Relaxed structures: Mn3Se4Te2

In Mn3Se4Te2, one Se atom in 16 (site 3 of 4) was replaced by P or S. All runs used one cell of 36 atoms, in which the atoms and the lattice relaxed.

Mn3Se4Te2 (P3m1), spin-polarized, relaxed in r2SCAN+rVV10:
{"group": "P3m1", "cell": {"a": 3.671, "c": 17.424}, "sites": [["Mn", "1a", 0, 0, 0.0081], ["Mn", "1a", 0, 0, 0.35], ["Mn", "1a", 0, 0, 0.6962], ["Se", "1b", "1/3", "2/3", 0.7737], ["Se", "1c", "2/3", "1/3", 0.2745], ["Se", "1c", "2/3", "1/3", 0.6185], ["Se", "1c", "2/3", "1/3", 0.933], ["Te", "1b", "1/3", "2/3", 0.103], ["Te", "1b", "1/3", "2/3", 0.4453]]}

P substituting for Se (site 3 of 4) in Mn3Se4Te2 (P3m1), 1 in 16, spin-polarized, relaxed in r2SCAN+rVV10:
{"group": "P3m1", "cell": {"a": 7.344, "c": 17.233}, "sites": [["Mn", "1c", "2/3", "1/3", 0.0071], ["Mn", "1c", "2/3", "1/3", 0.3548], ["Mn", "1c", "2/3", "1/3", 0.692], ["Mn", "3d", 0.1659, 0.3318, 0.6927], ["Mn", "3d", 0.1662, 0.3325, 0.3531], ["Mn", "3d", 0.1669, 0.3337, 0.0072], ["P", "1a", 0, 0, 0.6262], ["Se", "1a", 0, 0, 0.2767], ["Se", "1a", 0, 0, 0.9315], ["Se", "1b", "1/3", "2/3", 0.7727], ["Se", "3d", 0.0003, 0.5001, 0.9313], ["Se", "3d", 0.0008, 0.5004, 0.6147], ["Se", "3d", 0.3316, 0.1658, 0.7694], ["Se", "3d", 0.5004, 0.0008, 0.2777], ["Te", "1b", "1/3", "2/3", 0.1034], ["Te", "1b", "1/3", "2/3", 0.4484], ["Te", "3d", 0.3304, 0.1652, 0.45], ["Te", "3d", 0.3335, 0.1667, 0.1027]]}

P substituting for Se (site 3 of 4) in Mn3Se4Te2 (P3m1), 1 in 16, spin-polarized, relaxed in rVV10:
{"group": "P3m1", "cell": {"a": 7.35, "c": 17.481}, "sites": [["Mn", "1c", "2/3", "1/3", 0.0066], ["Mn", "1c", "2/3", "1/3", 0.3542], ["Mn", "1c", "2/3", "1/3", 0.693], ["Mn", "3d", 0.1644, 0.3287, 0.6931], ["Mn", "3d", 0.1664, 0.3327, 0.3526], ["Mn", "3d", 0.1668, 0.3337, 0.0068], ["P", "1a", 0, 0, 0.6276], ["Se", "1a", 0, 0, 0.2764], ["Se", "1a", 0, 0, 0.9311], ["Se", "1b", "1/3", "2/3", 0.7743], ["Se", "3d", 0.0005, 0.5002, 0.9309], ["Se", "3d", 0.0007, 0.5003, 0.6155], ["Se", "3d", 0.333, 0.1665, 0.7712], ["Se", "3d", 0.5006, 0.0011, 0.2773], ["Te", "1b", "1/3", "2/3", 0.1026], ["Te", "1b", "1/3", "2/3", 0.4474], ["Te", "3d", 0.3307, 0.1653, 0.4491], ["Te", "3d", 0.3335, 0.1667, 0.1023]]}

S substituting for Se (site 3 of 4) in Mn3Se4Te2 (P3m1), 1 in 16, spin-polarized, relaxed in r2SCAN+rVV10:
{"group": "P3m1", "cell": {"a": 7.321, "c": 17.423}, "sites": [["Mn", "1c", "2/3", "1/3", 0.0077], ["Mn", "1c", "2/3", "1/3", 0.3519], ["Mn", "1c", "2/3", "1/3", 0.695], ["Mn", "3d", 0.1632, 0.3264, 0.6942], ["Mn", "3d", 0.1666, 0.3333, 0.0078], ["Mn", "3d", 0.1667, 0.3333, 0.3508], ["S", "1a", 0, 0, 0.6254], ["Se", "1a", 0, 0, 0.275], ["Se", "1a", 0, 0, 0.9325], ["Se", "1b", "1/3", "2/3", 0.7694], ["Se", "3d", 0.0002, 0.5001, 0.9323], ["Se", "3d", 0.3352, 0.1676, 0.7736], ["Se", "3d", 0.5005, 0.001, 0.2754], ["Se", "3d", 0.5005, 0.0011, 0.617], ["Te", "1b", "1/3", "2/3", 0.1031], ["Te", "1b", "1/3", "2/3", 0.4462], ["Te", "3d", 0.3321, 0.166, 0.4468], ["Te", "3d", 0.3335, 0.1668, 0.1031]]}

S substituting for Se (site 3 of 4) in Mn3Se4Te2 (P3m1), 1 in 16, spin-polarized, relaxed in rVV10:
{"group": "P3m1", "cell": {"a": 7.32, "c": 17.684}, "sites": [["Mn", "1c", "2/3", "1/3", 0.007], ["Mn", "1c", "2/3", "1/3", 0.3518], ["Mn", "1c", "2/3", "1/3", 0.6955], ["Mn", "3d", 0.1631, 0.3261, 0.695], ["Mn", "3d", 0.1666, 0.3333, 0.3506], ["Mn", "3d", 0.1667, 0.3333, 0.0072], ["S", "1a", 0, 0, 0.627], ["Se", "1a", 0, 0, 0.275], ["Se", "1a", 0, 0, 0.932], ["Se", "1b", "1/3", "2/3", 0.7707], ["Se", "3d", 0.0003, 0.5001, 0.9318], ["Se", "3d", 0.3352, 0.1676, 0.7746], ["Se", "3d", 0.5004, 0.0007, 0.6176], ["Se", "3d", 0.5005, 0.0011, 0.2755], ["Te", "1b", "1/3", "2/3", 0.1023], ["Te", "1b", "1/3", "2/3", 0.4455], ["Te", "3d", 0.3317, 0.1659, 0.4463], ["Te", "3d", 0.3335, 0.1668, 0.1022]]}
